Relaxed point defects in AcH2I (P-3m1)

Each is one defect in a periodic cell, named by the atoms that it adds and removes. Nearby atoms may have rearranged, and its site needn't be the most stable one. Unless it was free, the lattice is the bulk crystal's, which may come from another functional.

Sr in place of one Ac atom (Ac13H28I14Sr, charge +1), loosely relaxed in r2SCAN+rVV10:
56
Lattice="2.1359 11.0985 0 -8.5437 7.399 0 -2.1359 3.6995 11.628" pbc="T T T"
H 0.225 4.812 0.744
H -6.389 8.884 0.741
H -0.026 12.33 0.747
H -4.237 4.929 0.774
H -2.144 8.653 0.775
H -4.479 12.238 0.779
H -6.377 16.049 0.783
H -0.007 7.417 1.495
H -2.136 11.127 1.528
H -4.238 7.38 1.554
H -4.251 14.831 1.593
H -6.395 18.486 1.64
H -2.148 3.695 1.696
Ac -2.099 6.114 1.839
Ac -4.167 9.809 1.825
Ac 0.02 9.904 1.822
Ac -6.407 13.695 1.823
Ac -6.393 6.208 1.85
Ac -2.105 13.589 1.854
Sr -0.157 2.374 2.094
I -4.266 4.956 4.141
I -2.095 8.586 4.11
I -6.335 8.687 4.114
I -4.32 12.31 4.071
I -8.462 12.363 4.118
I -6.399 16.065 4.133
I -0.111 12.264 4.203
I -2.099 13.58 7.548
I -8.489 9.872 7.565
I -4.243 9.874 7.556
I 0.051 9.899 7.573
I -6.368 13.611 7.563
I -4.265 17.293 7.568
I -2.085 6.201 7.708
Ac -8.398 12.296 9.85
Ac -2.231 15.977 9.844
Ac -6.357 8.627 9.882
Ac -2.094 8.777 9.857
Ac -4.232 12.338 9.851
Ac -6.409 16.054 9.882
Ac -8.496 19.791 9.863
H -2.077 11.179 10.021
H -4.296 14.791 10.03
H -6.321 11.075 10.06
H -6.372 18.526 10.106
H -2.095 3.828 10.196
H -4.146 7.361 10.227
H -8.555 14.789 10.314
H -2.094 6.188 10.874
H -8.463 9.912 10.93
H -4.188 9.885 10.927
H -6.34 13.542 10.916
H -2.126 13.596 10.908
H -4.282 17.224 10.93
H -8.533 17.359 10.918
H -10.021 13.934 11.264

Sr in place of one Ac atom (Ac13H28I14Sr, atomic moments summing to 0.3 μB), loosely relaxed in r2SCAN+rVV10:
56
Lattice="2.1359 11.0985 0 -8.5437 7.399 0 -2.1359 3.6995 11.628" pbc="T T T"
H 0.01 5.083 0.74
H -6.255 8.551 0.729
H -4.27 4.931 0.759
H -2.166 8.646 0.766
H -4.392 12.278 0.758
H -0.069 12.313 0.773
H -6.426 16.014 0.763
H -4.238 7.362 1.633
H -0.032 7.444 1.613
H -2.171 11.095 1.562
H -4.295 14.807 1.553
H -6.426 18.473 1.605
H -2.186 3.685 1.656
Ac -2.108 6.112 1.823
Ac -6.406 6.207 1.82
Ac -4.266 9.804 1.794
Ac -0.004 9.888 1.833
Ac -6.459 13.62 1.791
Ac -2.151 13.569 1.831
Sr -0.164 2.382 2.033
I -4.296 4.931 4.123
I -2.16 8.597 4.102
I -6.399 8.671 4.106
I -8.506 12.326 4.115
I -4.357 12.299 4.064
I -6.404 16.029 4.111
I -0.123 12.278 4.186
I -2.113 6.183 7.647
I -8.487 9.902 7.573
I -4.212 9.868 7.567
I 0.036 9.913 7.564
I -6.352 13.577 7.555
I -2.101 13.59 7.568
I -4.237 17.283 7.569
Ac -6.357 8.636 9.874
Ac -2.079 8.712 9.888
Ac -8.445 12.341 9.879
Ac -4.231 12.334 9.857
H -8.504 14.817 9.92
Ac -6.399 16.042 9.857
Ac -2.162 16.015 9.881
Ac -8.499 19.779 9.861
H -6.348 11.098 10.071
H -2.077 11.146 10.071
H -4.259 14.801 10.06
H -6.368 18.515 10.057
H -2.089 3.786 10.15
H -4.167 7.383 10.19
H -8.496 9.858 10.902
H -4.235 9.894 10.908
H -6.362 13.567 10.898
H -2.118 13.59 10.92
H -8.509 17.306 10.898
H -4.256 17.258 10.919
H -1.768 6.376 11.249
H -9.607 14.168 11.583

Sr in place of one Ac atom (Ac27H56I28Sr, charge -1), relaxed in r2SCAN+rVV10:
112
Lattice="4.2718 -7.399 11.628 4.2718 7.399 11.628 -14.9514 -3.6995 0" pbc="T T T"
H -8.546 -2.479 0.735
H -0.008 -0.02 1.475
H -10.665 -3.715 1.596
Ac -6.422 -1.239 1.795
Ac -2.136 -1.201 1.79
I -12.833 -2.461 4.079
I -8.553 -2.474 4.093
I -4.286 -2.474 4.094
I -0.011 -2.461 4.093
I -2.135 1.235 4.077
I -8.542 -4.929 7.542
I -4.268 -4.93 7.541
I 0.003 -4.936 7.542
I -10.675 -1.232 7.543
I -6.403 -1.234 7.538
I -2.133 -1.231 7.545
I 2.143 -1.232 7.544
I -4.27 2.467 7.546
I 0.003 2.463 7.545
Ac -6.407 -6.165 9.845
Ac -2.129 -6.163 9.845
Ac -8.543 -2.472 9.844
Ac -4.269 -2.465 9.844
Ac 0.006 -2.468 9.845
Ac -10.678 1.232 9.846
Ac -6.412 1.234 9.845
Ac -2.134 1.236 9.845
Ac 2.141 1.227 9.844
Ac 0.006 4.933 9.846
Ac -10.677 -6.187 9.857
Ac 2.156 -6.157 9.857
H -8.532 -7.393 10.013
H -4.267 -7.395 10.049
H -6.403 -3.697 10.047
H -2.137 -3.696 10.046
H 2.127 -3.695 10.012
H -8.542 -0.005 10.048
H -10.677 -3.704 10.06
H -4.272 0.001 10.052
H -0.003 0.001 10.051
H -6.409 3.7 10.062
H -2.136 3.699 10.056
H 2.137 3.693 10.051
H -10.679 -8.632 10.863
H -6.396 -8.622 10.883
H -8.527 -4.928 10.884
H -4.266 -4.927 10.886
H -0.012 -4.922 10.883
H -10.678 -1.239 10.888
H -6.405 -1.234 10.887
H -2.141 -1.23 10.888
H 2.122 -1.23 10.884
H -8.545 2.451 10.883
H -4.27 2.463 10.889
H -0.001 2.464 10.89
H 2.139 6.151 10.883
H -8.431 -9.935 12.341
H 2.008 -6.237 12.34
H 4.268 -2.329 12.341
H -6.391 -6.155 12.365
H -2.148 -6.175 12.363
H -8.548 -2.459 12.363
H -4.277 -2.468 12.365
H -0.027 -2.455 12.366
H -6.404 1.229 12.363
H -2.137 1.228 12.366
H 2.132 1.241 12.364
H -0.013 4.929 12.363
H 4.267 4.91 12.365
H -8.533 -7.389 13.108
H 2.112 -3.691 13.106
H -4.284 -7.41 13.201
H -0.031 -7.415 13.226
H -6.417 -3.698 13.2
H -2.144 -3.71 13.199
H -8.543 0.007 13.2
H -4.272 -0.009 13.202
H 0.001 0.001 13.204
H 4.267 0.028 13.224
H -2.14 3.69 13.205
H 2.126 3.706 13.203
Ac -6.451 -8.643 13.419
Ac -8.576 -4.956 13.419
Ac -4.283 -4.943 13.416
Ac 0.027 -4.945 13.42
Sr 4.266 -4.934 13.401
Ac 2.158 -1.258 13.419
Ac -6.421 -1.235 13.417
Ac -2.131 -1.244 13.415
Ac -8.562 2.5 13.419
Ac -4.279 2.461 13.422
Ac 0.003 2.467 13.42
Ac 4.266 2.478 13.423
I -6.415 -6.165 15.719
I -2.154 -6.17 15.718
I -8.548 -2.457 15.721
I -4.28 -2.468 15.713
I -0.007 -2.466 15.721
I 4.267 -2.482 15.703
I -6.412 1.225 15.718
I -2.139 1.225 15.72
I 2.128 1.239 15.72
I -6.404 -1.232 19.15
I -4.266 -4.932 19.173
I -2.129 -1.236 19.171
I 2.14 -1.233 19.175
I 6.407 -1.236 19.172
Ac -4.288 -2.455 21.485
Ac 0 -2.462 21.475
H -6.406 -3.711 21.639
H 4.275 0.001 21.69
H 2.135 -1.234 22.517

Te in place of one I atom (Ac14H28I13Te, charge +1), loosely relaxed in r2SCAN+rVV10:
56
Lattice="2.1359 11.0985 0 -8.5437 7.399 0 -2.1359 3.6995 11.628" pbc="T T T"
H -6.459 16.041 0.746
H 0.02 4.941 0.768
H -4.242 4.956 0.754
H -6.411 8.581 0.789
H -2.148 8.617 0.788
H -4.275 12.271 0.772
H -0.041 12.333 0.771
H -4.282 14.783 1.358
H -2.141 3.689 1.589
H -4.282 7.383 1.643
H -0.013 7.387 1.623
H -6.415 11.078 1.596
H -2.152 11.085 1.621
H -6.423 18.487 1.605
Ac -6.413 6.147 1.828
Ac -6.413 13.556 1.821
Ac -2.144 13.553 1.831
Ac -0.002 2.449 1.859
Ac -2.139 6.158 1.864
Ac -4.273 9.844 1.882
Ac -0.008 9.85 1.855
I -4.303 4.903 4.129
I -6.418 8.596 4.146
I -8.542 12.314 4.141
I -4.287 12.348 4.131
I -0.021 12.317 4.132
I -6.395 16.003 4.126
I -2.129 8.615 4.165
Te -8.548 9.849 7.508
I -2.114 6.117 7.593
I -4.203 9.864 7.573
I -6.424 13.488 7.595
I -2.184 13.594 7.582
I -8.487 17.253 7.627
I -4.311 17.258 7.63
H -6.389 19.378 8.064
Ac -2.115 8.6 9.883
Ac -6.278 8.702 9.876
Ac -8.56 12.283 9.927
Ac -4.259 12.308 9.9
Ac -0.121 12.392 9.869
Ac -6.402 15.875 9.905
Ac -2.134 16.035 9.892
H -2.157 3.701 10.149
H -4.24 7.389 10.079
H -2.13 11.064 10.128
H -8.542 14.754 10.114
H -6.395 11.102 10.186
H -4.246 14.777 10.153
H -2.136 6.151 10.941
H -8.544 9.662 10.891
H -4.262 9.833 10.919
H -2.123 13.542 10.914
H -6.406 13.555 10.933
H -8.365 17.332 10.898
H -4.431 17.361 10.902

Te in place of one I atom (Ac14H28I13Te, charge +3), relaxed in r2SCAN+rVV10:
56
Lattice="2.1359 11.0985 0 -8.5437 7.399 0 -2.1359 3.6995 11.628" pbc="T T T"
H -4.289 4.923 0.707
H -0.015 12.339 0.746
H -6.465 16.005 0.75
H -0.009 4.904 0.847
H -6.459 8.646 0.805
H -2.161 8.61 0.755
H -4.334 12.3 0.767
H -4.305 14.774 1.438
H -4.343 7.403 1.503
H -2.168 11.09 1.523
H -2.135 3.724 1.63
H -6.424 18.48 1.572
Ac -6.454 6.097 1.742
H -0.036 7.352 1.689
Ac -0.055 2.432 1.841
Ac -2.206 6.184 1.801
Ac -0.031 9.842 1.847
Ac -4.28 9.887 1.829
H -6.459 11.073 1.778
Ac -2.12 13.566 1.79
Ac -6.415 13.549 1.862
I -4.337 4.968 4.078
I -2.188 8.592 4.124
I -0.023 12.316 4.134
I -4.18 12.39 4.087
I -6.397 16.027 4.114
I -6.483 8.575 4.314
I -8.647 12.26 4.353
Te -6.786 10.86 6.173
I -4.278 9.841 7.438
I -6.461 13.538 7.444
I -2.141 13.515 7.549
I -4.329 17.253 7.548
I -2.119 6.164 7.595
I -0.066 9.825 7.587
Ac -6.401 8.576 9.849
H -6.455 11.063 9.805
Ac -2.162 15.99 9.838
Ac -2.14 8.585 9.947
Ac -4.295 12.334 9.88
Ac -0.101 12.275 9.881
Ac -8.582 12.354 9.918
Ac -6.437 16.068 9.904
H -6.44 18.536 9.935
H -2.118 3.65 9.96
H -4.325 14.778 9.989
H -4.297 7.384 10.098
H -2.188 11.055 10.123
H -8.547 14.774 10.183
H -8.554 9.844 10.769
H -2.148 6.128 10.937
H -4.336 9.854 10.872
H -6.423 13.518 10.894
H -2.17 13.54 10.913
H -8.566 17.261 10.948
H -4.322 17.261 10.881

Te in place of one I atom (Ac14H28I13Te, charge +2, atomic moments summing to 0.6 μB), loosely relaxed in r2SCAN+rVV10:
56
Lattice="2.1359 11.0985 0 -8.5437 7.399 0 -2.1359 3.6995 11.628" pbc="T T T"
H -4.233 4.938 0.837
H 0.032 4.92 0.785
H -6.401 8.576 0.803
H -2.138 8.604 0.801
H -4.271 12.262 0.795
H -0.027 12.319 0.773
H -6.463 16.018 0.791
H -4.272 14.775 1.337
H -2.135 3.686 1.585
H -4.279 7.37 1.635
H -0.001 7.374 1.619
H -6.407 11.059 1.601
H -2.144 11.073 1.59
H -6.415 18.471 1.561
Ac 0 2.441 1.871
Ac -6.408 6.133 1.866
Ac -2.127 6.157 1.925
Ac -4.258 9.838 1.908
Ac -0.005 9.842 1.895
Ac -6.403 13.528 1.865
Ac -2.129 13.535 1.876
I -4.303 4.894 4.172
I -6.409 8.583 4.18
I -2.13 8.621 4.204
I -8.533 12.304 4.172
I -4.27 12.33 4.165
I 0.003 12.309 4.166
I -6.385 15.989 4.153
Te -8.324 9.838 7.244
H -7.236 19.627 7.373
I -2.072 6.097 7.594
I -4.286 9.84 7.612
I -6.424 13.484 7.603
I -2.089 13.552 7.597
I -8.492 17.277 7.641
I -4.408 17.408 7.652
Ac -2.108 8.578 9.905
Ac -4.261 12.312 9.913
Ac -6.395 15.877 9.933
Ac -2.123 16.029 9.882
Ac -6.261 8.666 10.012
Ac -8.541 12.3 9.95
Ac -0.099 12.348 9.952
H -2.114 3.666 10.05
H -4.223 7.373 10.106
H -6.402 11.083 10.134
H -2.127 11.051 10.146
H -8.534 14.745 10.142
H -4.229 14.774 10.09
H -2.119 6.12 10.946
H -8.534 9.649 10.884
H -6.388 13.546 10.946
H -2.094 13.529 10.931
H -8.37 17.318 10.924
H -4.401 17.328 10.94
H -4.254 9.827 10.96

Te in place of one I atom (Ac28H56I27Te, charge -1), loosely relaxed in r2SCAN+rVV10:
112
Lattice="4.2718 -7.399 11.628 4.2718 7.399 11.628 -14.9514 -3.6995 0" pbc="T T T"
H -8.546 -2.466 0.743
H -10.677 -3.701 1.575
H -0.002 -0.002 1.57
Ac -6.405 -1.239 1.776
Ac -2.148 -1.233 1.776
I -12.824 -2.463 4.091
I -8.547 -2.469 4.082
I -0.007 -2.467 4.08
I -4.279 -2.443 4.101
I -2.136 1.23 4.083
I -8.53 -4.928 7.536
I -4.274 -4.932 7.548
I 0.011 -4.939 7.539
I -2.133 -1.263 7.542
I 2.15 -1.263 7.542
I -10.645 -1.215 7.545
I -6.402 -1.23 7.54
I -4.295 2.48 7.539
Te 0.008 2.467 7.646
Ac -10.676 -6.152 9.842
Ac -6.41 -6.162 9.843
Ac -2.126 -6.18 9.838
Ac 2.138 -6.18 9.841
Ac -8.547 -2.463 9.84
Ac -4.262 -2.454 9.839
Ac 0.007 -2.468 9.842
Ac -10.673 1.237 9.846
Ac -6.387 1.238 9.842
Ac -2.091 1.258 9.816
Ac 2.104 1.256 9.818
Ac 0.005 4.887 9.819
H -10.66 -3.705 10.036
H -4.278 -0.004 10.039
H -8.54 -7.394 10.054
H -4.279 -7.391 10.058
H -6.403 -3.696 10.057
H -2.132 -3.711 10.057
H 2.144 -3.711 10.052
H -8.527 0.01 10.06
H -6.413 3.71 10.059
H 0.006 -0.038 10.172
H -2.165 3.721 10.169
H 2.176 3.719 10.177
H -10.671 -8.631 10.893
H -6.409 -8.625 10.896
H -8.533 -4.933 10.894
H -4.274 -4.932 10.892
H 0.004 -4.931 10.893
H -2.142 -1.267 10.89
H 2.151 -1.268 10.89
H -10.638 -1.222 10.892
H -6.406 -1.232 10.894
H -8.538 2.476 10.897
H -4.302 2.479 10.892
H 2.166 6.193 10.892
H 0.004 2.468 10.954
H -8.542 -9.866 12.37
H -6.408 -6.166 12.37
H -2.139 -6.159 12.37
H 2.136 -6.159 12.369
H -8.538 -2.47 12.372
H -4.279 -2.471 12.371
H -0.002 -2.466 12.372
H 4.278 -2.468 12.368
H -6.413 1.229 12.372
H -2.13 1.237 12.385
H 2.128 1.239 12.386
H -0.002 4.925 12.386
H 4.274 4.933 12.375
H -8.543 -7.401 13.2
H -4.274 -7.401 13.204
H -0.005 -7.395 13.197
H -6.41 -3.702 13.208
H -2.137 -3.697 13.205
H 2.133 -3.696 13.198
H -8.547 0 13.208
H -4.277 -0.003 13.203
H 4.273 0.001 13.2
H -0.001 0 13.255
H -2.14 3.7 13.253
H 2.135 3.701 13.257
Ac -6.412 -8.635 13.42
Ac -8.551 -4.937 13.414
Ac -4.275 -4.936 13.414
Ac 0.002 -4.936 13.415
Ac 4.269 -4.931 13.418
Ac -6.409 -1.233 13.414
Ac -2.138 -1.222 13.404
Ac 2.138 -1.224 13.405
Ac -8.542 2.47 13.422
Ac -4.265 2.461 13.405
Ac -0.005 2.471 13.437
Ac 4.262 2.463 13.406
I -6.415 -6.164 15.717
I -2.142 -6.17 15.711
I -8.546 -2.468 15.713
I -4.271 -2.469 15.709
I -0.004 -2.467 15.708
I 4.265 -2.469 15.712
I -6.403 1.234 15.717
I -2.152 1.224 15.73
I 2.143 1.23 15.727
I -4.256 -4.92 19.174
I -6.398 -1.227 19.174
I -2.143 -1.223 19.164
I 2.114 -1.219 19.169
I 6.438 -1.224 19.17
Ac -4.266 -2.457 21.473
Ac 0.002 -2.463 21.468
H -6.392 -3.691 21.683
H 4.277 0.013 21.661
H 2.113 -1.206 22.519

Te in place of one I atom (Ac28H56I27Te, atomic moments summing to 0.5 μB), relaxed in r2SCAN+rVV10:
112
Lattice="4.2718 -7.399 11.628 4.2718 7.399 11.628 -14.9514 -3.6995 0" pbc="T T T"
H -8.543 -2.472 0.737
H -10.681 -3.7 1.579
H 0.001 0 1.578
Ac -6.412 -1.236 1.797
Ac -2.135 -1.235 1.795
I -12.827 -2.459 4.104
I -8.551 -2.469 4.096
I -4.275 -2.456 4.101
I -0.001 -2.465 4.1
I -2.144 1.23 4.081
Te -0.089 2.503 7.443
I -8.547 -4.921 7.529
I -4.267 -4.946 7.532
I 0.018 -4.929 7.531
I -10.722 -1.222 7.538
I -6.411 -1.234 7.537
I -2.139 -1.25 7.541
I 2.104 -1.167 7.531
I -4.234 2.459 7.528
Ac -6.41 -6.168 9.826
Ac -2.12 -6.181 9.818
Ac 2.147 -6.162 9.837
Ac -10.684 -6.146 9.826
Ac -8.557 -2.461 9.83
Ac -4.266 -2.474 9.832
Ac 0 -2.465 9.835
Ac -10.668 1.238 9.844
Ac -6.394 1.237 9.832
Ac -2.117 1.216 9.849
Ac 2.113 1.262 9.867
Ac 0.041 4.92 9.857
H -4.262 -7.408 10.038
H 2.141 -3.689 10.039
H -2.112 3.689 10.042
H -8.545 -7.391 10.052
H -10.696 -3.683 10.059
H -6.412 -3.701 10.051
H -2.132 -3.713 10.059
H -8.534 0.004 10.05
H -4.272 -0.011 10.052
H 0.006 -0.009 10.084
H -6.395 3.701 10.053
H 2.162 3.712 10.102
H -10.676 -8.621 10.886
H -6.399 -8.632 10.888
H -8.548 -4.927 10.885
H -4.271 -4.943 10.884
H 0.006 -4.931 10.886
H -10.672 -1.228 10.901
H -6.409 -1.236 10.888
H -2.134 -1.247 10.898
H 2.136 -1.23 10.893
H -8.534 2.47 10.894
H -4.263 2.466 10.894
H 0.014 2.465 10.926
H 2.154 6.175 10.9
H -8.541 -9.866 12.366
H -6.409 -6.169 12.361
H -2.136 -6.17 12.358
H 2.138 -6.165 12.366
H -8.543 -2.468 12.366
H -4.275 -2.472 12.368
H -0.002 -2.467 12.369
H 4.271 -2.466 12.359
H -6.407 1.233 12.366
H -2.132 1.23 12.39
H 2.138 1.232 12.386
H 0.003 4.928 12.389
H 4.275 4.933 12.376
H -8.545 -7.402 13.198
H -4.275 -7.403 13.194
H -0.002 -7.403 13.198
H -6.409 -3.701 13.199
H -2.139 -3.702 13.202
H 2.134 -3.701 13.194
H -8.545 0.001 13.203
H -4.273 -0.002 13.202
H -0.001 0 13.219
H 4.27 -0.001 13.203
H -2.139 3.697 13.21
H 2.134 3.695 13.224
Ac -6.41 -8.635 13.427
Ac -8.548 -4.938 13.418
Ac -4.272 -4.939 13.423
Ac -0.003 -4.935 13.417
Ac 4.272 -4.933 13.417
Ac -6.412 -1.229 13.426
Ac -2.135 -1.236 13.427
Ac 2.135 -1.235 13.424
Ac -8.544 2.469 13.43
Ac -4.274 2.464 13.427
Ac -0.003 2.466 13.444
Ac 4.273 2.468 13.43
I -6.414 -6.167 15.721
I -2.138 -6.168 15.72
I -8.543 -2.474 15.723
I -4.277 -2.47 15.718
I 0.001 -2.472 15.723
I 4.269 -2.469 15.712
I -6.413 1.239 15.73
I -2.145 1.228 15.734
I 2.14 1.228 15.732
I 2.189 -1.294 19.15
I -4.259 -4.929 19.165
I -6.403 -1.214 19.163
I -2.12 -1.238 19.161
I 6.435 -1.221 19.174
Ac -4.263 -2.459 21.459
Ac 0.02 -2.478 21.456
H -6.393 -3.689 21.688
H 4.287 0.001 21.68
H 2.143 -1.24 22.517

S in place of one I atom (Ac14H28I13S, charge +1), loosely relaxed in r2SCAN+rVV10:
56
Lattice="2.1359 11.0985 0 -8.5436 7.399 0 -2.1359 3.6995 11.6281" pbc="T T T"
H -4.242 4.934 0.799
H 0.028 4.918 0.77
H -6.413 8.551 0.774
H -2.153 8.595 0.797
H -4.272 12.248 0.782
H -0.041 12.309 0.784
H -6.46 16.02 0.792
H -4.281 14.766 1.393
H -2.14 3.667 1.601
H -0.008 7.368 1.636
H -6.415 11.053 1.608
H -2.148 11.062 1.645
H -6.427 18.465 1.634
H -4.281 7.359 1.679
Ac 0.004 2.427 1.849
Ac -6.408 13.527 1.84
Ac -6.413 6.133 1.858
Ac -2.137 6.141 1.881
Ac -4.276 9.82 1.878
Ac -0.007 9.828 1.887
Ac -2.146 13.529 1.851
I -4.299 4.88 4.15
I -4.281 12.314 4.143
I -6.392 15.972 4.148
I -6.432 8.601 4.179
I -2.139 8.599 4.181
I -8.545 12.273 4.157
I 0.001 12.313 4.166
H -8.547 9.607 6.832
I -2.119 6.095 7.576
I -4.257 9.842 7.589
I -6.415 13.478 7.585
I -2.133 13.559 7.606
I -8.474 17.273 7.626
I -4.335 17.268 7.636
S -8.536 9.696 8.191
Ac -6.289 8.646 9.916
Ac -2.11 8.575 9.869
Ac -8.554 12.272 9.877
Ac -4.275 12.286 9.91
Ac -0.098 12.335 9.912
Ac -6.408 15.868 9.901
Ac -2.137 16.027 9.89
H -4.228 7.359 10.101
H -2.147 11.033 10.128
H -8.542 14.739 10.097
H -4.246 14.759 10.139
H -2.154 3.677 10.174
H -6.401 11.076 10.217
H -2.125 6.13 10.934
H -8.544 9.629 10.932
H -4.25 9.811 10.936
H -6.41 13.546 10.927
H -2.139 13.521 10.936
H -8.36 17.308 10.922
H -4.431 17.329 10.93

S in place of one I atom (Ac14H28I13S, atomic moments summing to 0.3 μB), loosely relaxed in r2SCAN+rVV10:
56
Lattice="2.1359 11.0985 0 -8.5436 7.399 0 -2.1359 3.6995 11.6281" pbc="T T T"
H -4.279 4.903 0.802
H -0.011 4.893 0.785
H -6.416 8.591 0.793
H -2.153 8.59 0.798
H -4.283 12.291 0.795
H -0.003 12.286 0.793
H -6.42 16 0.802
H -2.151 3.66 1.616
H -0.009 7.363 1.63
H -6.418 11.059 1.616
H -2.151 11.062 1.627
H -4.288 7.355 1.661
H -4.285 14.759 1.704
H -6.42 18.457 1.655
Ac -0.009 2.425 1.832
Ac -2.142 6.129 1.849
Ac -6.403 13.537 1.842
Ac -2.154 13.535 1.843
Ac -6.417 6.112 1.85
Ac -4.274 9.821 1.854
Ac -0.004 9.824 1.857
I -4.278 4.893 4.149
I -8.549 12.275 4.149
I -4.282 12.285 4.144
I -6.437 8.595 4.159
I -2.14 8.587 4.153
I -0.004 12.303 4.153
I -6.422 15.99 4.155
H -8.538 9.735 6.786
I -2.12 6.1 7.581
I -4.283 9.834 7.58
I -6.403 13.492 7.583
I -2.113 13.535 7.581
I -8.5 17.25 7.607
I -4.294 17.243 7.609
S -8.534 9.783 8.144
Ac -6.372 8.603 9.905
Ac -2.136 8.586 9.875
Ac -8.54 12.286 9.882
Ac -4.263 12.285 9.896
Ac -6.401 15.95 9.902
Ac -2.129 15.987 9.891
Ac -8.57 19.704 9.905
H -4.245 7.347 10.095
H -2.139 11.045 10.1
H -8.536 14.755 10.092
H -4.255 14.751 10.103
H -2.134 3.666 10.182
H -6.387 11.065 10.188
H -2.125 6.132 10.938
H -8.537 9.788 10.935
H -4.26 9.807 10.949
H -6.395 13.548 10.948
H -8.518 17.224 10.935
H -4.275 17.225 10.938
H -2.132 13.509 10.954

S in place of one I atom (Ac28H56I27S, charge -1), relaxed in r2SCAN+rVV10:
112
Lattice="4.2718 -7.399 11.6281 4.2718 7.399 11.6281 -14.9513 -3.6995 0" pbc="T T T"
H -8.548 -2.465 0.752
H -10.68 -3.699 1.58
H -0.001 0.002 1.567
Ac -6.404 -1.244 1.776
Ac -2.143 -1.238 1.782
I -12.829 -2.462 4.094
I -8.551 -2.463 4.088
I 0.001 -2.464 4.083
I -4.277 -2.43 4.115
I -2.127 1.238 4.092
I -8.546 -4.922 7.546
I -4.267 -4.93 7.544
I 0.008 -4.947 7.543
I -10.688 -1.211 7.548
I -6.402 -1.225 7.542
I -2.108 -1.228 7.546
I 2.118 -1.23 7.543
I -4.252 2.489 7.544
S 0.007 2.466 8.142
Ac -2.127 -6.186 9.838
Ac 2.135 -6.188 9.84
Ac -10.698 -6.147 9.841
Ac -6.405 -6.149 9.843
Ac -4.254 -2.45 9.837
Ac -8.557 -2.45 9.841
Ac -6.378 1.244 9.841
Ac -2.038 1.289 9.817
Ac 2.048 1.288 9.818
Ac 0.007 4.824 9.818
Ac 0.003 -2.472 9.852
Ac -10.666 1.238 9.855
H -10.67 -3.697 10.042
H 2.14 -3.718 10.049
H -4.268 0.002 10.042
H -8.546 -7.385 10.056
H -4.284 -7.389 10.05
H -6.407 -3.686 10.057
H -2.134 -3.718 10.051
H -8.52 0.017 10.053
H -6.415 3.715 10.058
H 0.004 -0.053 10.206
H -2.177 3.729 10.205
H 2.19 3.727 10.203
H -10.672 -8.63 10.895
H -6.414 -8.619 10.901
H -8.538 -4.928 10.893
H -4.277 -4.932 10.892
H 0.003 -4.936 10.898
H -2.141 -1.28 10.895
H 2.147 -1.281 10.898
H -10.627 -1.21 10.896
H -6.404 -1.226 10.892
H -8.538 2.482 10.901
H -4.312 2.49 10.899
H 2.179 6.198 10.898
H 0.002 2.469 11.058
H -8.541 -9.861 12.375
H -6.411 -6.166 12.371
H -2.135 -6.159 12.37
H 2.133 -6.158 12.372
H -8.54 -2.472 12.37
H -4.281 -2.468 12.369
H 0.001 -2.465 12.377
H 4.281 -2.466 12.371
H -6.413 1.231 12.373
H -2.136 1.236 12.398
H 2.135 1.235 12.397
H -0.002 4.933 12.398
H 4.273 4.934 12.378
H -8.542 -7.4 13.204
H -4.275 -7.401 13.199
H -0.003 -7.391 13.21
H -6.412 -3.703 13.207
H -2.136 -3.695 13.201
H 2.135 -3.693 13.198
H -8.549 0 13.205
H -4.28 -0.002 13.211
H 4.275 -0.002 13.211
H 0 0.004 13.276
H -2.138 3.7 13.277
H 2.132 3.704 13.275
Ac -6.41 -8.636 13.424
Ac -8.551 -4.933 13.417
Ac -4.271 -4.931 13.405
Ac 0.003 -4.928 13.419
Ac 4.265 -4.93 13.416
Ac -6.416 -1.234 13.406
Ac -2.128 -1.22 13.402
Ac 2.13 -1.22 13.412
Ac -8.549 2.467 13.416
Ac -4.261 2.468 13.406
Ac 4.254 2.469 13.404
Ac 0.001 2.468 13.482
I -6.409 -6.162 15.712
I -2.145 -6.17 15.705
I -8.55 -2.464 15.71
I -4.273 -2.464 15.701
I -0.006 -2.467 15.716
I 4.268 -2.477 15.718
I -6.411 1.236 15.709
I -2.168 1.22 15.743
I 2.162 1.22 15.749
I -4.252 -4.919 19.173
I 2.131 -1.259 19.179
I 6.426 -1.257 19.173
I -6.405 -1.226 19.174
I -2.14 -1.224 19.176
Ac -4.273 -2.458 21.474
Ac 0.004 -2.463 21.484
H -6.392 -3.689 21.675
H 4.276 -0.001 21.669
H 2.098 -1.201 22.526

Se in place of one I atom (Ac14H28I13Se, charge +1), loosely relaxed in r2SCAN+rVV10:
56
Lattice="2.1359 11.0985 0 -8.5436 7.399 0 -2.1359 3.6995 11.6281" pbc="T T T"
H 0.021 4.937 0.758
H -4.244 4.956 0.768
H -6.411 8.583 0.776
H -2.149 8.614 0.787
H -4.276 12.267 0.772
H -0.041 12.33 0.77
H -6.457 16.039 0.761
H -4.283 14.784 1.36
H -2.142 3.685 1.585
H -0.013 7.386 1.618
H -6.416 11.075 1.6
H -2.153 11.08 1.624
H -6.423 18.484 1.604
H -4.283 7.379 1.652
Ac -6.416 13.544 1.823
Ac -2.142 13.546 1.835
Ac 0 2.453 1.852
Ac -6.413 6.152 1.858
Ac -2.136 6.152 1.867
Ac -4.279 9.844 1.878
Ac -0.011 9.851 1.86
I -4.297 4.894 4.138
I -8.545 12.304 4.141
I -4.285 12.344 4.131
I -0.004 12.321 4.142
I -6.4 15.988 4.133
I -6.432 8.618 4.163
I -2.137 8.614 4.166
I -2.109 6.111 7.589
I -4.221 9.873 7.576
I -6.424 13.476 7.586
I -2.162 13.601 7.581
I -8.47 17.281 7.631
I -4.341 17.282 7.633
Se -8.541 9.791 7.765
H -6.384 19.408 7.833
Ac -2.113 8.599 9.877
Ac -6.295 8.71 9.886
Ac -8.554 12.265 9.909
Ac -4.253 12.318 9.899
Ac -0.101 12.406 9.877
Ac -6.408 15.853 9.909
Ac -2.141 16.046 9.889
H -2.16 3.711 10.133
H -4.245 7.399 10.072
H -2.122 11.068 10.116
H -8.547 14.734 10.116
H -4.243 14.781 10.146
H -6.389 11.109 10.177
H -2.135 6.145 10.932
H -8.544 9.695 10.948
H -4.264 9.84 10.918
H -6.407 13.546 10.931
H -2.115 13.549 10.917
H -8.363 17.328 10.898
H -4.435 17.358 10.906
